Relaxed structures from a DFT study of As on N's site in InAl7N8 (Cm)

They can include metastable forms and reference structures, such as a clean host or a free molecule. Learned potentials proposed many of the starting structures, and made any amorphous part.

A periodic cell (Al28AsIn4N31, charge +2, net moment 2 μB), relaxed in HSE06:
64
Lattice="-5.0701 6.3149 5.4776 5.0701 6.3149 -5.4776 -5.1002 6.3149 -5.4806" pbc="T T T"
Al 0.009 11.033 -8.138
N -0.728 9.457 -7.431
Al -2.615 9.421 -7.252
Al -2.503 12.628 -7.291
N -0.592 12.628 -7.292
Al -2.615 15.836 -7.252
N -2.894 6.313 -5.479
Al -0.819 6.313 -5.477
In 0.016 9.435 -5.483
Al -5.101 9.499 -5.468
N -3.183 9.457 -5.457
N 2.122 9.474 -5.462
In -5.069 12.628 -5.486
N -2.969 12.628 -5.474
Al -5.101 15.757 -5.468
N -3.183 15.8 -5.457
Al -0.039 12.628 -5.444
Al -2.534 11.019 -4.601
Al -2.534 14.237 -4.601
Al -2.636 7.959 -4.455
N -5.764 10.942 -4.489
N -0.662 11.14 -4.495
N -5.764 14.314 -4.489
N -0.748 7.825 -4.432
N -5.638 8.018 -4.439
N -5.638 17.238 -4.439
Al 2.717 8.197 -4.266
N -3.186 10.996 -2.812
Al -0.009 11.031 -2.761
N -3.186 14.26 -2.812
N -3.176 4.711 -2.656
Al -0.019 4.752 -2.714
Al -5.061 7.909 -2.66
N -3.176 7.916 -2.656
Al -0.019 7.875 -2.714
Al -5.115 11.034 -2.75
Al -5.115 14.223 -2.75
N 1.908 4.705 -2.629
N 1.908 7.922 -2.629
Al -2.504 12.628 -2.233
N -0.692 6.313 -1.953
N -5.798 9.484 -1.953
N -0.652 12.628 -2
Al -7.682 12.628 -1.938
N -5.773 12.628 -1.887
Al -2.481 3.133 -1.828
N -0.577 3.148 -1.818
Al -2.576 6.313 -1.809
Al -2.481 9.493 -1.828
N -0.577 9.478 -1.818
N -3.16 6.313 0.019
In -5.054 9.506 -0.006
N -2.948 9.467 0.016
As -3.285 12.628 -0.009
In -0.004 12.628 -0.019
Al -2.53 4.776 0.934
Al -2.53 7.851 0.935
N -5.732 7.802 0.982
Al -7.707 10.982 1.023
N -5.818 11.117 1.046
Al -2.353 10.745 1.212
N -3.183 4.732 2.731
Al -5.079 7.911 2.717
N -3.183 7.894 2.731

A periodic cell (Al28AsIn4N31, charge +1, net moment 1 μB), relaxed in HSE06:
64
Lattice="-5.0701 6.3149 5.4776 5.0701 6.3149 -5.4776 -5.1002 6.3149 -5.4806" pbc="T T T"
Al -0.007 11.025 -8.148
N -0.722 9.45 -7.42
Al -2.611 9.425 -7.261
Al -2.507 12.628 -7.317
N -0.594 12.628 -7.298
Al -2.611 15.832 -7.261
N -2.906 6.313 -5.473
Al -0.762 6.313 -5.461
In 0.037 9.429 -5.477
Al -5.105 9.503 -5.461
N -3.183 9.459 -5.462
N 2.132 9.55 -5.463
In -5.057 12.628 -5.491
N -2.958 12.628 -5.489
Al -5.105 15.753 -5.461
N -3.183 15.797 -5.462
As 1.844 6.313 -5.45
Al -0.036 12.628 -5.446
Al -2.529 11.021 -4.6
Al -2.529 14.235 -4.6
Al -2.641 7.956 -4.461
N -5.752 10.955 -4.48
N -0.658 11.138 -4.497
N -5.752 14.301 -4.48
N -0.763 7.834 -4.424
N -5.652 8.034 -4.439
N -5.652 17.222 -4.439
Al 2.664 8.175 -4.34
N -3.181 10.995 -2.816
Al -0.009 11.035 -2.758
N -3.181 14.261 -2.816
N -3.187 4.715 -2.664
Al -0.017 4.748 -2.715
Al -5.077 7.917 -2.67
N -3.187 7.912 -2.664
Al -0.017 7.879 -2.715
Al -5.105 11.037 -2.742
Al -5.105 14.219 -2.742
N 1.908 4.693 -2.637
N 1.908 7.934 -2.637
Al -2.521 12.628 -2.187
N -0.696 6.313 -1.955
N -0.652 12.628 -1.999
N -5.792 9.492 -1.942
Al -7.676 12.628 -1.915
N -5.766 12.628 -1.876
Al -2.487 3.143 -1.819
N -0.58 3.148 -1.816
Al -2.587 6.313 -1.809
Al -2.488 9.483 -1.819
N -0.58 9.478 -1.816
N -3.16 6.313 0.022
N -2.938 9.391 0.015
In -5.033 9.513 0.001
In -0.03 12.628 -0.004
Al -2.523 4.791 0.939
Al -2.523 7.836 0.939
N -5.728 7.803 0.981
Al -7.712 10.986 1.016
Al -2.406 10.767 1.138
N -5.833 11.108 1.054
N -3.181 4.741 2.74
Al -5.079 7.907 2.72
N -3.181 7.885 2.74

A periodic cell (Al28AsIn4N31), relaxed in HSE06:
64
Lattice="-5.0701 6.3149 5.4776 5.0701 6.3149 -5.4776 -5.1002 6.3149 -5.4806" pbc="T T T"
Al -0.007 11.019 -8.147
N -0.718 9.444 -7.414
Al -2.608 9.427 -7.266
Al -2.512 12.628 -7.327
N -0.598 12.628 -7.3
Al -2.608 15.829 -7.266
N -3.003 6.313 -5.468
As 1.831 6.313 -5.459
In 0.033 9.405 -5.467
Al -5.101 9.504 -5.458
N -3.185 9.464 -5.467
N 2.131 9.552 -5.462
In -5.051 12.628 -5.492
N -2.953 12.628 -5.493
Al -5.101 15.752 -5.458
N -3.185 15.792 -5.467
Al -0.528 6.313 -5.437
Al -0.035 12.628 -5.45
Al -2.525 11.019 -4.596
Al -2.525 14.237 -4.596
Al -2.664 7.923 -4.481
N -5.747 10.959 -4.479
N -0.652 11.133 -4.507
N -5.748 14.297 -4.479
N -0.811 7.838 -4.414
N -5.645 8.052 -4.43
Al 2.667 8.144 -4.365
N -5.645 17.204 -4.43
N -3.177 11.001 -2.816
Al 0.003 11.037 -2.766
N -3.177 14.255 -2.816
N -3.194 4.716 -2.658
Al -0.028 4.745 -2.727
Al -5.077 7.923 -2.67
N -3.194 7.91 -2.658
Al -0.027 7.881 -2.727
Al -5.107 11.051 -2.733
Al -5.107 14.205 -2.734
N 1.905 4.692 -2.645
N 1.905 7.935 -2.645
Al -2.492 12.628 -2.142
N -0.696 6.313 -1.953
N -0.621 12.628 -2.036
N -5.788 9.497 -1.937
Al -7.681 12.628 -1.868
N -5.79 12.628 -1.874
Al -2.492 3.142 -1.822
N -0.582 3.145 -1.815
Al -2.59 6.313 -1.81
Al -2.492 9.484 -1.822
N -0.582 9.481 -1.815
N -3.158 6.313 0.025
N -2.939 9.389 0.016
In -5.037 9.536 0.01
In -0.099 12.628 -0.012
Al -2.52 4.787 0.947
Al -2.52 7.839 0.947
N -5.722 7.808 0.971
Al -7.734 11.018 0.997
Al -2.403 10.798 1.113
N -5.881 11.103 1.064
N -3.174 4.738 2.742
Al -5.067 7.905 2.712
N -3.174 7.888 2.742

A periodic cell (Al28AsIn4N31, charge -2), relaxed in HSE06:
64
Lattice="-5.0701 6.3149 5.4776 5.0701 6.3149 -5.4776 -5.1002 6.3149 -5.4806" pbc="T T T"
Al -0.018 11.03 -8.146
N -0.737 9.451 -7.404
Al -2.502 12.629 -7.286
N -0.594 12.629 -7.269
Al -2.619 9.419 -7.248
Al -2.619 15.839 -7.248
In 0.062 9.399 -5.479
N 2.149 9.54 -5.454
In -5.05 12.629 -5.456
N -2.952 12.629 -5.458
Al -0.643 6.314 -5.377
As 1.752 6.315 -5.449
Al -5.1 9.435 -5.435
N -3.173 9.455 -5.439
Al -0.035 12.629 -5.423
Al -5.1 15.823 -5.435
N -3.173 15.803 -5.439
N -2.562 6.314 -5.341
Al -2.505 11.02 -4.558
Al -2.505 14.239 -4.558
N -5.751 10.936 -4.497
N -0.63 11.104 -4.534
N -5.751 14.322 -4.498
Al -2.592 7.935 -4.433
N -5.68 8.014 -4.398
Al 2.658 8.114 -4.351
N -5.679 17.245 -4.399
N -0.737 7.908 -4.337
N -3.255 10.952 -2.814
N -3.254 14.307 -2.814
Al -0.005 4.725 -2.672
Al -5.088 7.914 -2.668
Al -0.005 7.904 -2.672
Al -5.163 11.045 -2.737
Al -0.026 11.082 -2.738
Al -5.163 14.214 -2.737
N -3.195 4.719 -2.63
N 1.914 4.705 -2.603
N -3.195 7.909 -2.63
N 1.914 7.924 -2.603
N -0.907 12.629 -2.322
Al -2.662 12.629 -2.175
N -0.688 6.314 -1.925
N -5.807 9.493 -1.926
N -5.811 12.629 -1.91
Al -2.495 3.135 -1.806
N -0.588 3.131 -1.786
Al -2.585 6.314 -1.791
Al -2.495 9.493 -1.806
N -0.588 9.498 -1.786
Al -7.776 12.629 -1.764
In -0.017 12.63 -0.199
N -3.15 6.314 0.041
N -2.921 9.404 0.023
In -5.008 9.544 -0.001
N -5.7 7.839 0.944
Al -2.52 4.776 0.959
Al -2.519 7.853 0.959
Al -7.662 11.008 1.044
Al -2.411 10.83 1.127
N -5.807 11.036 1.14
N -3.18 4.727 2.734
Al -5.096 7.861 2.741
N -3.18 7.902 2.734

A periodic cell (Al28AsIn4N31, charge +2), relaxed in HSE06:
64
Lattice="-5.0701 6.3149 5.4776 5.0701 6.3149 -5.4776 -5.1002 6.3149 -5.4806" pbc="T T T"
Al -0.016 11.037 -8.04
N -0.722 9.438 -7.416
Al -2.485 12.642 -7.279
N -0.588 12.652 -7.277
Al -2.614 15.826 -7.263
Al -2.605 9.399 -7.232
Al -0.906 6.402 -5.504
In 4.944 6.385 -5.532
In 0.026 9.441 -5.464
N -3.229 9.46 -5.454
N 2.126 9.498 -5.477
In -5.063 12.608 -5.502
N -2.965 12.634 -5.466
N -3.187 15.759 -5.471
As 1.696 6.136 -5.315
Al -2.547 11.025 -4.589
Al -2.526 14.228 -4.57
N -5.777 10.954 -4.482
N -0.673 11.165 -4.504
N -5.745 14.282 -4.477
N -0.84 7.885 -4.428
N -5.719 8.041 -4.443
Al -2.691 7.987 -4.43
N -5.404 17.22 -4.443
Al 2.583 8.119 -4.327
N -3.211 10.977 -2.807
Al -0.038 11.043 -2.767
N -3.182 14.244 -2.776
N -3.18 4.717 -2.653
Al 0.151 4.81 -2.739
Al -5.101 7.931 -2.665
Al -0.038 7.879 -2.746
Al -5.135 11.043 -2.743
Al -5.105 14.212 -2.738
N 2.049 4.688 -2.602
N -3.218 7.908 -2.645
N 1.888 7.925 -2.616
Al -2.605 12.59 -2.116
N -0.684 6.3 -1.988
Al -7.705 12.608 -1.954
N -0.717 12.646 -2.015
N -0.561 3.211 -1.882
N -5.801 9.504 -1.92
N -5.81 12.643 -1.897
Al -2.473 3.15 -1.838
Al -2.573 6.313 -1.813
Al -2.491 9.475 -1.819
N -0.591 9.476 -1.842
Al -0.044 3.207 0.003
Al -5.1 6.342 0.043
N -3.158 6.296 0.019
N -2.848 9.379 0.031
Al -0.023 9.352 -0.046
In -4.968 9.546 -0.011
N -7.979 12.592 0.023
Al -2.542 4.759 0.93
Al -2.515 7.809 0.947
N -4.979 11.473 0.851
N -5.719 7.867 0.966
Al -8.339 10.991 0.987
Al -2.223 10.711 1.178
N -3.212 4.723 2.732
Al -5.093 7.929 2.706
N -3.2 7.878 2.745

A periodic cell (Al28AsIn4N31, charge +3, net moment 3 μB), relaxed in HSE06:
64
Lattice="-5.0701 6.3149 5.4776 5.0701 6.3149 -5.4776 -5.1002 6.3149 -5.4806" pbc="T T T"
Al 0.009 11.037 -8.138
N -0.732 9.464 -7.434
Al -2.614 9.427 -7.255
Al -2.494 12.628 -7.299
N -0.591 12.628 -7.291
Al -2.614 15.829 -7.255
N -2.893 6.313 -5.477
Al -0.891 6.313 -5.457
In 0.007 9.449 -5.484
Al -5.095 9.508 -5.473
N -3.182 9.471 -5.459
N 2.114 9.498 -5.471
In -5.073 12.628 -5.49
N -2.971 12.628 -5.479
Al -5.095 15.748 -5.473
N -3.182 15.785 -5.459
As 1.644 6.313 -5.437
Al -0.04 12.628 -5.441
Al -2.533 11.026 -4.599
Al -2.533 14.23 -4.599
Al -2.648 7.974 -4.454
N -5.76 10.943 -4.481
N -0.667 11.146 -4.48
N -5.76 14.313 -4.481
N -0.754 7.831 -4.435
N -5.635 8.017 -4.448
N -5.636 17.239 -4.449
Al 2.746 8.275 -4.277
N -3.181 11.015 -2.77
Al 0.007 11.023 -2.755
N -3.181 14.241 -2.769
N -3.178 4.707 -2.662
N 1.908 4.725 -2.678
Al -0.028 4.754 -2.717
Al -5.061 7.904 -2.66
N -3.177 7.919 -2.662
Al -0.028 7.872 -2.717
N 1.909 7.902 -2.678
Al -5.115 11.029 -2.741
Al -5.115 14.227 -2.741
Al -2.43 12.628 -2.284
N -0.695 6.313 -1.957
N -5.802 9.477 -1.956
N -0.626 12.628 -1.984
Al -7.685 12.628 -1.938
N -5.746 12.628 -1.862
Al -2.472 3.146 -1.823
N -0.569 3.153 -1.818
Al -2.58 6.313 -1.813
Al -2.472 9.48 -1.823
N -0.569 9.473 -1.818
N -3.164 6.313 0.014
N -2.956 9.443 0.006
In -5.063 9.492 -0.006
Al -2.526 4.791 0.929
Al -2.527 7.835 0.929
N -5.737 7.795 0.997
Al -7.718 10.967 1.024
N -5.825 11.11 1.043
Al -2.325 10.667 1.201
N -3.17 4.729 2.731
Al -5.063 7.919 2.722
N -3.17 7.897 2.731
In -5.066 6.313 5.469

A periodic cell (Al28AsIn4N31, charge +6), relaxed in DD-RSH-CAM:
64
Lattice="-5.0701 6.3149 5.4776 5.0701 6.3149 -5.4776 -5.1002 6.3149 -5.4806" pbc="T T T"
Al 0.127 11.172 -8.028
N -0.826 9.551 -7.558
Al -2.48 12.691 -7.319
N -0.589 12.698 -7.282
Al -2.741 9.417 -7.178
N -2.872 6.29 -5.456
Al -0.893 6.361 -5.483
In 4.99 6.374 -5.516
In -0.043 9.473 -5.514
N 2.068 9.479 -5.51
N -3.014 12.645 -5.508
N -3.08 15.746 -5.525
N -3.232 9.501 -5.422
Al -0.065 12.636 -5.442
Al -2.572 11.067 -4.573
Al -2.534 14.205 -4.59
N -0.778 7.861 -4.481
N -5.706 8.039 -4.458
N -5.794 11.004 -4.484
N -0.705 11.165 -4.514
N -5.875 14.478 -4.481
N -5.213 17.211 -4.451
Al -2.644 7.996 -4.427
Al 2.661 8.213 -4.354
N 2.02 4.75 -2.851
Al -0.038 7.899 -2.786
Al -0.022 11.061 -2.792
N -3.209 14.265 -2.769
Al -0.081 4.781 -2.653
N 1.887 7.896 -2.739
Al -5.067 7.958 -2.692
Al -5.135 11.087 -2.747
N -3.21 11.069 -2.727
Al -5.113 14.215 -2.721
N -3.084 4.75 -2.649
N -3.184 7.984 -2.625
Al -2.498 12.662 -2.226
N -0.682 6.363 -1.962
N -5.801 9.523 -2.003
N -0.693 12.649 -1.989
Al -7.674 9.523 -1.877
N -0.579 9.494 -1.867
Al -7.681 12.62 -1.94
N -5.763 12.674 -1.864
Al -2.465 3.162 -1.829
N -0.553 3.183 -1.819
Al -2.553 6.377 -1.823
Al -2.472 9.561 -1.809
Al 0.14 9.398 -0.174
In -5.233 9.439 -0.054
Al -0.043 3.231 0.047
N -3.193 6.322 -0.015
In -0.019 6.371 0.006
N -2.905 9.716 0.168
As -3.369 11.455 0.804
Al -2.561 4.777 0.911
Al -2.676 7.787 0.932
N -5.179 11.292 0.946
N -5.734 7.793 1.02
Al -8.259 10.987 0.976
Al -1.518 9.862 1.622
N -3.205 4.755 2.707
Al -5.093 7.927 2.741
N -3.194 7.921 2.74

A periodic cell (Al28AsIn4N31, charge +5, net moment 1 μB), relaxed in DD-RSH-CAM:
64
Lattice="-5.0701 6.3149 5.4776 5.0701 6.3149 -5.4776 -5.1002 6.3149 -5.4806" pbc="T T T"
Al -0.015 11.15 -8.142
N -0.862 9.514 -7.572
Al -2.512 12.727 -7.272
N -0.63 12.68 -7.3
Al -2.771 9.449 -7.137
N -2.877 6.346 -5.501
Al -0.8 6.338 -5.478
In -5.011 6.394 -5.524
N 2.085 9.404 -5.496
In -0.025 9.476 -5.536
Al -0.111 12.622 -5.464
N -3.017 12.655 -5.471
N -3.212 15.825 -5.468
N -3.237 9.503 -5.4
Al -2.539 14.256 -4.597
As 2.441 5.42 -4.547
N -0.733 7.851 -4.485
N -5.791 10.987 -4.469
Al -2.575 11.062 -4.547
N -0.712 11.147 -4.511
N -5.831 14.402 -4.471
N -5.888 17.333 -4.471
N -5.675 8.03 -4.45
Al -2.611 7.985 -4.438
Al 2.675 8.12 -4.321
Al -0.08 4.792 -2.754
N 1.935 4.789 -2.829
Al -0.042 7.902 -2.759
Al -0.015 11.062 -2.788
N -3.184 14.247 -2.757
N -3.223 4.707 -2.729
N -3.194 7.93 -2.665
N 1.876 7.943 -2.67
Al -5.08 7.962 -2.673
N -3.197 11.042 -2.714
Al -5.126 11.052 -2.727
Al -5.076 14.189 -2.725
Al -2.464 12.641 -2.236
N -0.719 6.346 -1.975
Al -7.638 12.646 -1.957
N -0.657 12.66 -1.975
Al -2.607 6.306 -1.871
N -5.803 9.513 -1.937
N -0.592 9.504 -1.87
N -5.726 12.66 -1.859
Al -2.482 3.157 -1.833
N -0.547 3.195 -1.824
Al -7.68 9.547 -1.809
Al -2.487 9.482 -1.795
N -3.235 6.161 -0.066
Al 0.028 9.463 -0.133
Al -0.061 3.218 0.049
In -0.017 6.336 -0.022
In -5.013 9.525 -0.003
N -2.902 9.347 0.072
Al -2.699 7.629 0.798
Al -2.558 4.698 0.917
N -5.739 7.814 0.977
Al -7.668 10.997 0.981
N -5.798 11.148 1.011
Al -1.763 9.538 1.657
N -3.192 4.772 2.715
Al -5.095 7.945 2.698
N -3.145 7.968 2.666

A periodic cell (Al28AsIn4N31, charge +4), relaxed in DD-RSH-CAM:
64
Lattice="-5.0701 6.3149 5.4776 5.0701 6.3149 -5.4776 -5.1002 6.3149 -5.4806" pbc="T T T"
Al 0.118 11.11 -7.993
N -0.797 9.525 -7.53
Al -2.487 12.629 -7.267
N -0.577 12.673 -7.269
Al -2.621 15.815 -7.305
Al -2.683 9.383 -7.14
Al -0.904 6.367 -5.51
In 4.979 6.381 -5.532
N 2.091 9.437 -5.486
In -0.023 9.452 -5.514
In -5.092 12.652 -5.487
N -2.989 12.653 -5.461
N -3.151 15.746 -5.493
N -3.221 9.444 -5.388
Al -0.043 12.654 -5.431
Al -2.552 11.046 -4.6
Al -2.54 14.215 -4.559
N -0.781 7.852 -4.469
N -5.799 10.971 -4.495
N -0.674 11.162 -4.521
N -5.839 14.39 -4.509
N -5.683 8.035 -4.44
Al -2.647 7.969 -4.408
N -5.273 17.238 -4.414
Al 2.674 8.146 -4.322
Al -0.021 7.872 -2.77
N -3.214 11 -2.84
Al -5.137 11.058 -2.764
Al -0.039 11.051 -2.783
Al -5.145 14.248 -2.766
N -3.222 14.252 -2.761
Al 0.13 4.791 -2.696
Al -5.069 7.938 -2.664
N 1.901 7.879 -2.692
N -3.102 4.729 -2.632
N -3.182 7.936 -2.614
N 2.007 4.664 -2.507
Al -2.628 12.602 -2.138
N -0.661 6.317 -1.984
N -5.804 9.51 -1.96
Al -7.695 12.602 -1.955
N -0.752 12.63 -1.996
Al -2.468 9.54 -1.869
N -0.577 9.477 -1.863
N -5.797 12.669 -1.903
Al -2.451 3.14 -1.829
N -0.553 3.187 -1.845
Al -2.525 6.341 -1.807
Al 0.027 9.391 -0.091
Al -0.028 3.214 0.029
N -3.165 6.343 0.015
In -5.132 9.494 -0.015
N -2.872 9.812 0.04
N -7.949 12.582 0.027
As -3.33 11.783 0.176
Al -2.558 4.754 0.921
N -5.027 11.402 0.878
N -5.727 7.829 1.003
Al -2.572 7.817 0.98
Al -8.303 10.977 0.994
Al -1.905 10.45 1.6
N -3.214 4.728 2.719
Al -5.114 7.914 2.74
N -3.215 7.891 2.754

A periodic cell (Al28AsIn4N31, charge +3, net moment 1 μB), relaxed in DD-RSH-CAM:
64
Lattice="-5.0701 6.3149 5.4776 5.0701 6.3149 -5.4776 -5.1002 6.3149 -5.4806" pbc="T T T"
Al 0.005 11.043 -8.036
N -0.73 9.452 -7.427
Al -2.479 12.627 -7.271
N -0.586 12.652 -7.274
Al -2.621 15.823 -7.275
Al -2.609 9.395 -7.212
Al -0.943 6.399 -5.517
In 4.968 6.379 -5.53
In 0.008 9.448 -5.468
N 2.116 9.493 -5.489
In -5.075 12.613 -5.5
N -2.972 12.638 -5.464
N -3.192 15.755 -5.49
N -3.219 9.466 -5.433
Al -2.549 11.037 -4.579
Al -2.531 14.235 -4.583
N -5.78 10.948 -4.482
N -0.679 11.169 -4.495
N -5.757 14.293 -4.48
N -0.829 7.869 -4.443
N -5.697 8.038 -4.446
Al -2.681 7.99 -4.422
N -5.397 17.218 -4.44
Al 2.656 8.205 -4.323
Al -0.048 7.871 -2.757
N -3.213 11.01 -2.762
Al -0.038 11.04 -2.766
N -3.191 14.265 -2.785
N -3.172 4.721 -2.66
Al 0.146 4.798 -2.721
Al -5.089 7.925 -2.66
N 1.891 7.892 -2.679
Al -5.148 11.047 -2.743
Al -5.12 14.222 -2.743
N 2.038 4.679 -2.584
N -3.209 7.918 -2.641
Al -2.577 12.643 -2.172
N -0.681 6.297 -1.995
Al -7.708 12.605 -1.969
N -0.722 12.648 -2.005
N -0.559 3.205 -1.874
N -5.808 9.499 -1.93
N -5.816 12.646 -1.899
Al -2.468 3.162 -1.845
Al -2.569 6.316 -1.818
Al -2.481 9.479 -1.812
N -0.586 9.469 -1.848
Al -0.022 9.351 -0.052
Al -0.026 3.213 0.005
Al -5.104 6.339 0.048
N -3.16 6.304 0.014
N -2.851 9.408 0.039
In -4.978 9.518 -0.017
N -7.981 12.587 0.021
As -3.436 12.345 0.211
N -4.995 11.476 0.844
Al -2.543 4.77 0.921
Al -2.519 7.813 0.945
N -5.727 7.86 0.978
Al -8.346 10.98 0.982
Al -2.18 10.659 1.249
N -3.213 4.717 2.721
Al -5.088 7.931 2.711
N -3.2 7.881 2.746

A periodic cell (Al28AsIn4N31, charge +2, net moment 2 μB), relaxed in DD-RSH-CAM:
64
Lattice="-5.0701 6.3149 5.4776 5.0701 6.3149 -5.4776 -5.1002 6.3149 -5.4806" pbc="T T T"
Al 0.01 11.031 -8.138
N -0.729 9.457 -7.433
Al -2.615 9.42 -7.25
Al -2.502 12.628 -7.291
N -0.591 12.628 -7.292
Al -2.615 15.836 -7.25
N -2.894 6.313 -5.478
Al -0.832 6.313 -5.472
In 0.013 9.434 -5.482
Al -5.101 9.5 -5.466
N -3.182 9.456 -5.457
N 2.123 9.476 -5.46
In -5.071 12.628 -5.486
N -2.967 12.628 -5.475
Al -5.101 15.757 -5.466
N -3.182 15.8 -5.457
Al -0.039 12.628 -5.442
Al -2.533 11.02 -4.603
Al -2.533 14.237 -4.603
Al -2.636 7.961 -4.453
N -5.765 10.94 -4.487
N -0.663 11.142 -4.494
N -5.765 14.316 -4.487
N -0.752 7.822 -4.431
N -5.637 8.021 -4.437
N -5.638 17.235 -4.437
Al 2.723 8.21 -4.26
Al -5.116 11.033 -2.75
N -3.185 10.999 -2.815
Al -0.008 11.032 -2.761
Al -5.116 14.223 -2.75
N -3.185 14.257 -2.815
N -3.177 4.71 -2.656
Al -0.021 4.753 -2.716
Al -5.061 7.91 -2.661
N -3.177 7.916 -2.656
Al -0.021 7.874 -2.716
N 1.91 4.702 -2.63
N 1.91 7.925 -2.63
Al -2.499 12.628 -2.243
N -0.692 6.313 -1.956
N -5.799 9.484 -1.956
N -0.65 12.628 -2.004
Al -7.682 12.628 -1.939
N -5.776 12.628 -1.883
Al -2.48 3.132 -1.827
N -0.578 3.149 -1.819
Al -2.576 6.313 -1.81
Al -2.48 9.494 -1.826
N -0.577 9.478 -1.819
N -3.159 6.313 0.019
In -5.057 9.507 -0.004
N -2.947 9.466 0.018
As -3.277 12.628 -0.014
In -0.008 12.628 -0.017
Al -2.528 4.777 0.933
Al -2.528 7.85 0.933
N -5.733 7.8 0.984
Al -7.706 10.981 1.025
N -5.823 11.119 1.046
Al -2.348 10.732 1.218
N -3.182 4.732 2.73
Al -5.078 7.909 2.716
N -3.182 7.894 2.73

A periodic cell (Al28AsIn4N31, charge +1, net moment 1 μB), relaxed in DD-RSH-CAM:
64
Lattice="-5.0701 6.3149 5.4776 5.0701 6.3149 -5.4776 -5.1002 6.3149 -5.4806" pbc="T T T"
Al -0.007 11.023 -8.149
N -0.722 9.449 -7.422
Al -2.611 9.424 -7.26
Al -2.506 12.628 -7.317
N -0.593 12.628 -7.298
Al -2.611 15.832 -7.26
N -2.905 6.313 -5.472
Al -0.774 6.313 -5.458
As 1.854 6.313 -5.45
In 0.033 9.428 -5.476
Al -5.105 9.503 -5.459
N -3.182 9.459 -5.462
N 2.132 9.552 -5.461
In -5.059 12.628 -5.491
N -2.958 12.628 -5.49
Al -5.104 15.753 -5.459
N -3.181 15.797 -5.462
Al -0.037 12.628 -5.444
Al -2.528 11.022 -4.601
Al -2.528 14.234 -4.601
Al -2.641 7.957 -4.46
N -5.752 10.954 -4.478
N -0.659 11.14 -4.495
N -5.752 14.303 -4.479
N -0.767 7.831 -4.424
N -5.651 8.038 -4.437
N -5.651 17.218 -4.437
Al 2.669 8.183 -4.337
N -3.18 10.997 -2.819
Al -0.009 11.036 -2.758
N -3.18 14.259 -2.819
N -3.188 4.714 -2.664
Al -0.018 4.749 -2.718
Al -5.077 7.918 -2.671
N -3.188 7.912 -2.664
Al -0.018 7.878 -2.718
Al -5.106 11.037 -2.742
Al -5.106 14.219 -2.742
N 1.909 4.69 -2.638
N 1.909 7.937 -2.638
Al -2.516 12.628 -2.195
N -0.696 6.313 -1.958
N -0.65 12.628 -2.003
N -5.792 9.492 -1.945
Al -7.677 12.628 -1.915
N -5.769 12.628 -1.873
Al -2.487 3.143 -1.818
N -0.58 3.148 -1.816
Al -2.587 6.313 -1.81
Al -2.487 9.483 -1.818
N -0.58 9.478 -1.816
N -3.158 6.313 0.022
N -2.938 9.389 0.017
In -5.037 9.513 0.002
In -0.034 12.628 -0.003
Al -2.522 4.791 0.938
Al -2.522 7.836 0.938
N -5.729 7.801 0.982
Al -7.711 10.985 1.018
Al -2.401 10.758 1.141
N -5.837 11.111 1.054
N -3.181 4.741 2.74
Al -5.079 7.905 2.719
N -3.18 7.885 2.74

A periodic cell (Al28AsIn4N31), relaxed in DD-RSH-CAM:
64
Lattice="-5.0701 6.3149 5.4776 5.0701 6.3149 -5.4776 -5.1002 6.3149 -5.4806" pbc="T T T"
Al -0.007 11.017 -8.149
N -0.718 9.444 -7.416
Al -2.608 9.427 -7.265
Al -2.511 12.628 -7.326
N -0.598 12.628 -7.3
Al -2.608 15.83 -7.265
N -3.002 6.313 -5.468
As 1.833 6.313 -5.458
In 0.031 9.405 -5.467
Al -5.1 9.504 -5.456
N -3.183 9.464 -5.466
N 2.132 9.554 -5.46
In -5.054 12.628 -5.492
N -2.952 12.628 -5.494
Al -5.1 15.752 -5.456
N -3.183 15.793 -5.466
Al -0.535 6.313 -5.435
Al -0.036 12.628 -5.448
Al -2.525 11.02 -4.597
Al -2.525 14.236 -4.597
Al -2.662 7.923 -4.48
N -5.748 10.958 -4.478
N -0.653 11.135 -4.505
N -5.748 14.298 -4.478
N -0.813 7.836 -4.413
N -5.645 8.056 -4.428
Al 2.67 8.151 -4.363
N -5.645 17.2 -4.428
N -3.176 11.002 -2.818
Al 0.003 11.038 -2.766
N -3.176 14.254 -2.818
N -3.194 4.716 -2.659
Al -0.029 4.746 -2.728
Al -5.077 7.924 -2.671
N -3.194 7.91 -2.659
Al -0.029 7.88 -2.728
Al -5.108 11.05 -2.735
Al -5.108 14.206 -2.735
N 1.906 4.689 -2.645
N 1.906 7.937 -2.645
Al -2.488 12.628 -2.149
N -0.696 6.313 -1.955
N -0.619 12.628 -2.04
N -5.788 9.497 -1.939
Al -7.681 12.628 -1.868
N -5.794 12.628 -1.874
Al -2.491 3.142 -1.821
N -0.582 3.145 -1.815
Al -2.59 6.313 -1.811
Al -2.491 9.484 -1.821
N -0.582 9.481 -1.815
N -3.155 6.313 0.026
N -2.938 9.387 0.017
In -5.039 9.536 0.011
In -0.104 12.628 -0.011
Al -2.519 4.787 0.946
Al -2.519 7.839 0.946
N -5.723 7.806 0.972
Al -7.732 11.018 0.998
Al -2.399 10.79 1.115
N -5.883 11.105 1.065
N -3.174 4.738 2.742
Al -5.067 7.903 2.712
N -3.174 7.888 2.742
